Relaxed structures from a DFT study of WF6 adsorbed on bare β-Ga2O3(010)

They can include metastable forms and reference structures, such as a clean host or a free molecule. Learned potentials proposed many of the starting structures, and made any amorphous part.

A slab (F6Ga48O72W), relaxed in r2SCAN+rVV10 with the first 40 atoms held:
127
Lattice="11.595 0 0 -2.9132 11.8541 0 0 0 29" pbc="T T F"
O 1.456 0.069 5.014
O 7.253 0.069 5.014
O 1.499 3.641 5.036
O 7.296 3.641 5.036
O 4.134 3.983 5
O 9.931 3.983 5
O -1.263 7.878 5.001
O 4.535 7.878 5.001
O 1.372 8.219 5.035
O 7.17 8.219 5.035
O 1.415 11.791 5.014
O 7.213 11.791 5.014
Ga 1.415 1.8 5.404
Ga 7.213 1.8 5.404
Ga -0.049 4.481 5.366
Ga 5.748 4.481 5.366
Ga 2.92 7.38 5.366
Ga 8.718 7.38 5.366
Ga 1.456 10.06 5.404
Ga 7.253 10.06 5.404
Ga 4.34 0.983 6.488
Ga 10.137 0.983 6.488
Ga 3.006 4.064 6.47
Ga 8.803 4.064 6.47
Ga -0.135 7.796 6.471
Ga 5.663 7.796 6.471
Ga -1.469 10.877 6.488
Ga 4.329 10.877 6.488
O 0.099 5.854 6.574
O 5.896 5.854 6.574
O 2.772 6.006 6.574
O 8.57 6.006 6.574
O 0.068 2.008 6.723
O 5.866 2.008 6.723
O 2.818 2.07 6.684
O 8.616 2.07 6.684
O 0.053 9.79 6.684
O 5.85 9.79 6.684
O 2.803 9.852 6.723
O 8.6 9.852 6.723
O 4.479 7.771 8.041
O 1.489 0.026 8.053
O 4.291 0.014 8.097
O 10.089 0.045 8.129
O 1.544 3.886 8.145
O 4.177 4.062 8.054
O 9.972 4.088 8.112
O -1.297 7.774 8.076
O 1.318 7.971 8.108
O 7.094 7.966 8.091
O 4.372 11.847 8.107
Ga 1.3 1.922 8.243
Ga 7.132 1.904 8.238
O 7.375 3.878 8.157
Ga -0.005 4.95 8.219
Ga 5.806 4.893 8.185
Ga 2.865 6.931 8.186
Ga 8.661 6.953 8.182
Ga 1.538 9.961 8.242
Ga 7.309 9.975 8.212
Ga 5.663 7.785 9.519
Ga -0.071 7.864 9.547
Ga -1.479 10.818 9.506
Ga 4.327 0.996 9.627
Ga 3.004 4.017 9.552
Ga 8.806 4.055 9.637
O 0.085 9.794 9.6
O 5.872 9.774 9.609
Ga 4.332 10.829 9.635
Ga 10.11 1.042 9.698
O 0.141 1.877 9.739
O 5.923 1.909 9.711
O 2.762 2.04 9.696
O 8.549 2.082 9.728
O 2.799 5.913 9.684
O 5.88 5.884 9.701
O 8.678 5.991 9.729
O 8.532 9.896 9.668
O 2.718 9.975 9.726
O -0.012 5.952 9.76
O 4.426 7.857 11.008
O 1.501 3.851 11.137
O 4.255 3.959 11.062
O 1.382 7.984 11.086
O 7.129 8.01 11.062
O 9.982 4.003 11.234
Ga 8.71 7.062 11.249
O -1.378 8.187 11.197
Ga 7.209 9.924 11.173
O -1.356 11.66 11.15
O 4.394 11.794 11.205
O 7.076 11.802 11.169
O 4.26 0.051 11.253
Ga 1.353 1.849 11.29
Ga 7.144 1.858 11.251
O 7.382 3.896 11.262
Ga -0.014 4.919 11.345
Ga 5.798 4.943 11.33
Ga 2.903 6.88 11.284
Ga 1.714 9.974 11.394
Ga -1.396 10.055 12.119
Ga 4.399 1.442 12.45
Ga 2.925 4.127 12.404
Ga 5.706 7.75 12.384
Ga 8.705 4.461 12.531
Ga 0.09 7.699 12.462
Ga 10.995 0.218 12.703
O 0.219 1.759 12.711
O 5.996 2.052 12.693
O 5.867 9.576 12.679
O 8.504 10.223 12.702
Ga 4.393 10.674 12.692
O 8.619 1.829 12.835
O 2.865 2.297 12.769
O 2.846 5.864 12.774
O -0.018 5.982 12.805
O 5.808 6.019 12.78
O 8.697 6.212 12.8
O 0.165 9.521 12.839
O 2.861 9.81 12.78
F 7.416 0.031 14.142
F 9.894 0.173 14.216
F 8.469 3.811 14.248
W 8.554 1.709 14.598
F 6.959 2.299 15.25
F 10.112 2.436 15.213
F 8.594 0.685 16.165

A slab (F6Ga48O72W), relaxed in r2SCAN+rVV10 with the first 40 atoms held:
127
Lattice="11.595 0 0 -2.9132 11.8541 0 0 0 29" pbc="T T F"
O 1.456 0.069 5.014
O 7.253 0.069 5.014
O 1.499 3.641 5.036
O 7.296 3.641 5.036
O 4.134 3.983 5
O 9.931 3.983 5
O -1.263 7.878 5.001
O 4.535 7.878 5.001
O 1.372 8.219 5.035
O 7.17 8.219 5.035
O 1.415 11.791 5.014
O 7.213 11.791 5.014
Ga 1.415 1.8 5.404
Ga 7.213 1.8 5.404
Ga -0.049 4.481 5.366
Ga 5.748 4.481 5.366
Ga 2.92 7.38 5.366
Ga 8.718 7.38 5.366
Ga 1.456 10.06 5.404
Ga 7.253 10.06 5.404
Ga 4.34 0.983 6.488
Ga 10.137 0.983 6.488
Ga 3.006 4.064 6.47
Ga 8.803 4.064 6.47
Ga -0.135 7.796 6.471
Ga 5.663 7.796 6.471
Ga -1.469 10.877 6.488
Ga 4.329 10.877 6.488
O 0.099 5.854 6.574
O 5.896 5.854 6.574
O 2.772 6.006 6.574
O 8.57 6.006 6.574
O 0.068 2.008 6.723
O 5.866 2.008 6.723
O 2.818 2.07 6.684
O 8.616 2.07 6.684
O 0.053 9.79 6.684
O 5.85 9.79 6.684
O 2.803 9.852 6.723
O 8.6 9.852 6.723
O 9.99 4.065 8.045
O -1.306 7.782 8.048
O 1.49 0.003 8.097
O 4.281 0.018 8.095
O 10.099 0.032 8.119
O 1.58 3.872 8.143
O 7.36 3.873 8.123
O 4.205 4.058 8.065
O 4.488 7.776 8.061
O 1.326 7.985 8.12
O 7.105 7.974 8.118
O 4.372 11.852 8.098
Ga 1.323 1.904 8.198
Ga 0.014 4.908 8.184
Ga 5.822 4.93 8.2
Ga 2.868 6.934 8.194
Ga 8.666 6.947 8.191
Ga 7.329 9.97 8.249
Ga 7.125 1.901 8.252
Ga 1.547 9.96 8.252
Ga 8.805 4.021 9.536
Ga -0.117 7.841 9.535
Ga 5.687 7.836 9.549
Ga 4.339 0.993 9.622
Ga 3.052 4.037 9.559
O 0.101 9.806 9.637
O 5.907 9.806 9.644
Ga -1.453 10.817 9.606
Ga 4.37 10.852 9.626
Ga 10.101 1.02 9.668
O 0.116 1.917 9.693
O 2.775 2.069 9.683
O 8.558 2.06 9.669
O 0.082 5.927 9.679
O 2.839 5.919 9.711
O 5.794 5.904 9.734
O 8.609 5.919 9.687
O 8.535 9.965 9.718
O 5.937 1.862 9.756
O 2.727 10.047 9.752
O 10.059 3.961 11.036
O -1.364 7.868 11.027
Ga 1.362 1.865 11.102
O 7.272 3.857 11.131
O 1.384 8.017 11.073
O 4.442 7.965 11.053
O 7.189 7.981 11.101
O 4.186 0.07 11.24
O 1.426 3.807 11.235
O 4.171 3.904 11.185
O -1.396 11.841 11.174
O 10.141 0.056 11.261
Ga 5.743 4.924 11.346
Ga -0.049 5.005 11.29
Ga 8.696 6.883 11.3
Ga 2.909 6.967 11.276
O 4.505 11.805 11.25
Ga 7.115 1.886 11.357
Ga 7.469 9.947 11.362
Ga 1.594 9.979 11.363
Ga 8.729 4.115 12.368
Ga 5.778 7.719 12.383
Ga -0.041 7.758 12.363
Ga 4.35 1.352 12.514
Ga 2.799 4.247 12.481
Ga 4.39 10.44 12.49
Ga -1.383 10.616 12.593
O 8.655 2.296 12.684
O 5.919 9.546 12.742
O 0.102 9.579 12.683
Ga 9.941 1.026 12.796
O 5.934 1.962 12.812
O 2.73 2.202 12.816
O 8.701 5.841 12.774
O 0.043 6.028 12.768
O 2.916 5.988 12.768
O 5.812 5.997 12.792
O 8.64 9.881 12.765
O 2.755 9.969 12.807
O 0.217 1.742 12.97
F 2.162 0.094 13.848
F 9.628 0.092 14.232
F 1.754 3.852 14.151
W 1.344 1.923 14.414
F 2.909 1.952 15.408
F 0.121 2.882 15.396
F 0.641 0.631 15.508
